Relaxed structures: Pm-3m PrCd(110) on F-43m BAs(110)

3 cells of PrCd(110) on 4 of BAs(110), with [1-11] along [1-10]; the film is strained by +1.4% and +1.4% in the plane and −1.3% along its normal. The learned potential PET-MAD placed the film on the substrate, for up to three pairs of terminations. DFT then relaxed up to 6 Å on each side of the interface, with the rest of the substrate held and the rest of the film rigid, and the same atoms of each slab alone.

The interface (56 As, 56 B, 15 Cd and 15 Pr atoms), relaxed in r2SCAN+rVV10:
142
Lattice="6.7606 0 0 0 9.5609 0 0 0 50.4" pbc="T T F"
As 3.377 1.116 7.53
As 6.757 1.116 7.53
As 3.377 5.897 7.53
As 6.757 5.897 7.53
B 1.687 2.119 8.056
B 5.068 2.119 8.056
B 1.687 6.899 8.056
B 5.068 6.899 8.056
As 1.69 3.611 9.371
As 5.07 3.611 9.371
B 3.379 4.776 9.356
B 6.76 4.776 9.356
As 1.69 8.392 9.371
As 5.07 8.392 9.371
B 3.379 9.556 9.356
B 6.76 9.556 9.356
As 0.003 1.188 11.057
As 3.383 1.188 11.057
B 1.693 2.383 11.074
B 5.073 2.383 11.074
As 0.003 5.969 11.057
As 3.383 5.969 11.057
B 1.693 7.164 11.074
B 5.073 7.164 11.074
B 0 0 12.749
B 3.38 0 12.749
As 1.69 3.585 12.749
As 5.07 3.585 12.749
B 0 4.78 12.749
B 3.38 4.78 12.749
As 1.69 8.366 12.749
As 5.07 8.366 12.749
As 0 1.195 14.439
As 3.38 1.195 14.439
B 1.69 2.39 14.439
B 5.07 2.39 14.439
As 0 5.976 14.439
As 3.38 5.976 14.439
B 1.69 7.171 14.439
B 5.07 7.171 14.439
B 0 0 16.13
B 3.38 0 16.13
As 1.69 3.585 16.13
As 5.07 3.585 16.13
B 0 4.78 16.13
B 3.38 4.78 16.13
As 1.69 8.366 16.13
As 5.07 8.366 16.13
As 0 1.195 17.82
As 3.38 1.195 17.82
B 1.69 2.39 17.82
B 5.07 2.39 17.82
As 0 5.976 17.82
As 3.38 5.976 17.82
B 1.69 7.171 17.82
B 5.07 7.171 17.82
B 0 0 19.51
B 3.38 0 19.51
As 1.69 3.585 19.51
As 5.07 3.585 19.51
B 0 4.78 19.51
B 3.38 4.78 19.51
As 1.69 8.366 19.51
As 5.07 8.366 19.51
As 0 1.195 21.2
As 3.38 1.195 21.2
B 1.69 2.39 21.2
B 5.07 2.39 21.2
As 0 5.976 21.2
As 3.38 5.976 21.2
B 1.69 7.171 21.2
B 5.07 7.171 21.2
B 0 0 22.89
B 3.38 0 22.89
As 1.69 3.585 22.89
As 5.07 3.585 22.89
B 0 4.78 22.89
B 3.38 4.78 22.89
As 1.69 8.366 22.89
As 5.07 8.366 22.89
As 0 1.195 24.58
As 3.38 1.195 24.58
B 1.69 2.39 24.58
B 5.07 2.39 24.58
As 0 5.976 24.58
As 3.38 5.976 24.58
B 1.69 7.171 24.58
B 5.07 7.171 24.58
B 0.002 0.001 26.278
B 3.384 0.001 26.263
As 1.681 3.575 26.284
As 5.074 3.587 26.265
B 0.003 4.782 26.291
B 3.37 4.767 26.266
As 1.69 8.376 26.255
As 5.074 8.367 26.251
B 5.072 2.374 27.934
As 3.377 5.976 27.948
B 5.061 7.147 27.893
B 1.693 7.172 27.911
As 3.382 1.202 27.96
As 6.755 1.178 28.007
B 1.698 2.376 27.979
As 0.004 5.986 28.014
B 3.394 0.043 29.642
As 5.117 3.606 29.575
B 3.406 4.847 29.639
As 4.975 8.305 29.575
As 1.695 8.35 29.63
As 1.749 3.586 29.699
B 0.033 4.793 29.729
B 6.685 9.51 29.711
Cd 5.142 1.073 31.415
Cd 3.131 6.812 31.459
Pr 1.7 1.013 31.637
Pr 6.558 7.221 31.751
Pr 3.887 3.942 32.137
Cd 0.422 4.157 32.148
Pr 4.025 8.76 34.452
Pr 6.244 2.317 34.591
Cd 5.396 5.641 34.571
Pr 1.961 5.651 34.581
Cd 0.686 8.772 34.571
Cd 2.774 2.311 34.703
Pr 1.809 0.78 37.263
Cd 5.19 0.78 37.263
Cd 0.683 3.967 37.263
Pr 4.063 3.967 37.263
Cd 2.936 7.154 37.263
Pr 6.316 7.154 37.263
Pr 6.314 2.363 39.94
Pr 1.807 5.55 39.94
Pr 4.061 8.737 39.94
Cd 2.94 2.375 40.158
Cd 5.194 5.562 40.158
Cd 0.687 8.749 40.158
Cd 5.204 0.77 42.612
Cd 0.697 3.957 42.612
Cd 2.95 7.144 42.612
Pr 1.822 0.77 42.802
Pr 4.076 3.957 42.802
Pr 6.33 7.144 42.802

The strained slab of Pm-3m PrCd(110) alone (15 Cd and 15 Pr atoms), relaxed in r2SCAN+rVV10:
30
Lattice="6.7606 0 0 0 9.5609 0 0 0 25.6" pbc="T T F"
Pr 1.796 0.797 7.507
Cd 5.176 0.797 7.527
Cd 0.669 3.984 7.527
Pr 4.049 3.984 7.507
Cd 2.923 7.171 7.527
Pr 6.303 7.171 7.507
Cd 2.916 2.395 10.098
Pr 6.296 2.395 10.13
Pr 1.789 5.582 10.13
Cd 5.169 5.582 10.098
Cd 0.662 8.769 10.098
Pr 4.043 8.769 10.13
Pr 1.788 0.803 12.798
Cd 5.168 0.803 12.798
Cd 0.661 3.99 12.798
Pr 4.042 3.99 12.798
Cd 2.915 7.177 12.798
Pr 6.295 7.177 12.798
Pr 6.293 2.386 15.475
Pr 1.786 5.573 15.475
Pr 4.04 8.76 15.475
Cd 2.919 2.398 15.693
Cd 5.173 5.585 15.693
Cd 0.666 8.772 15.693
Cd 5.183 0.793 18.147
Cd 0.676 3.98 18.147
Cd 2.929 7.167 18.147
Pr 1.801 0.793 18.337
Pr 4.055 3.98 18.337
Pr 6.308 7.167 18.337
